Relaxed structures: Cmc21 Ca3Ti2O7(110) on Cmcm Ta3N5(110)

1 cell of Ca3Ti2O7(110) on 1 of Ta3N5(110), with [001] along [1-10]; the film is strained by +2.0% and +0.7% in the plane and −1.0% along its normal. The learned potential PET-MAD placed the film on the substrate, for up to three pairs of terminations. DFT then relaxed up to 6 Å on each side of the interface, with the rest of the substrate held and the rest of the film rigid, and the same atoms of each slab alone.

The strained slab of Cmc21 Ca3Ti2O7(110) alone (24 Ca, 56 O and 16 Ti atoms), relaxed in r2SCAN+rVV10:
96
Lattice="5.4743 0 0 0 10.272 0 0 0 34.56" pbc="T T F"
O 0.296 10.087 6.865
O 2.342 1.702 7.341
Ca 4.608 1.668 7.372
O 2.391 8.371 7.805
Ti 1.823 10.27 7.775
O 0.336 6.378 7.908
Ca 4.694 8.461 8.11
Ti 1.835 6.773 8.773
O 3.793 0.188 8.949
O 5.013 2.716 9.343
O 1.055 0.346 9.409
O 2.28 5.008 9.432
Ca 4.656 5.039 9.361
Ca 1.945 2.594 9.609
O 3.767 7.24 9.834
O 1.041 7.497 10.25
Ti 4.814 0.92 10.343
Ca 2.371 9.357 10.867
O 3.298 1.575 11.294
O 4.76 9.476 11.255
Ti 4.813 7.474 11.356
O 5.032 5.518 11.58
O 0.558 1.654 11.763
Ca 1.945 5.78 11.766
Ca 4.693 3.412 12.492
O 3.291 7.546 12.499
O 2.248 3.681 12.695
Ti 2.122 1.749 12.902
O 0.562 7.699 12.916
O 2.057 10.028 13.058
Ca 5.099 10.142 13.441
Ti 2.121 8.243 13.921
O 3.75 1.775 14.05
Ca 4.663 6.556 14.413
O 1.017 1.9 14.484
O 4.986 4.244 14.648
O 2.244 6.476 14.751
O 3.754 8.821 14.918
Ca 1.925 4.163 14.986
O 1.015 8.946 15.353
Ti 4.857 2.48 15.482
Ca 2.363 0.58 15.959
O 4.795 0.693 16.343
O 3.302 3.025 16.485
Ti 4.86 8.972 16.501
O 4.981 7.04 16.708
O 0.558 3.151 16.918
Ca 1.931 7.276 16.934
Ca 4.666 4.921 17.618
O 3.294 9.046 17.636
O 2.248 5.157 17.846
Ti 2.122 3.225 18.054
O 0.562 9.175 18.067
O 2.057 1.232 18.21
Ca 5.099 1.345 18.593
Ti 2.121 9.719 19.072
O 3.75 3.25 19.201
O 1.017 3.375 19.635
Ca 4.663 8.032 19.565
O 4.986 5.719 19.8
O 2.244 7.952 19.903
O 3.754 0.025 20.07
Ca 1.925 5.639 20.138
O 1.015 0.15 20.505
Ti 4.857 3.956 20.633
Ca 2.363 2.056 21.111
O 4.795 2.169 21.495
O 3.302 4.5 21.637
Ti 4.86 0.176 21.652
O 4.981 8.515 21.86
O 0.558 4.627 22.07
Ca 1.931 8.751 22.086
O 3.298 0.258 22.785
Ca 4.668 6.402 22.792
O 2.294 6.66 22.99
Ti 2.073 4.705 23.216
O 0.568 0.341 23.257
O 2.027 2.71 23.305
Ca 5.093 2.825 23.686
Ti 2.08 0.997 24.213
O 3.786 4.689 24.298
O 1.042 4.933 24.737
Ca 4.678 9.582 24.941
O 3.8 1.555 25.14
O 5.032 7.171 25.124
Ca 1.911 7.152 25.199
O 2.278 9.465 25.204
O 1.067 1.721 25.613
Ti 4.573 5.409 25.781
Ca 1.958 3.723 26.471
O 3.079 5.815 26.647
Ti 4.566 1.899 26.775
O 5.114 3.805 26.75
Ca 1.875 0.227 27.175
O 5.079 0.186 27.209
O 3.042 2.078 27.693
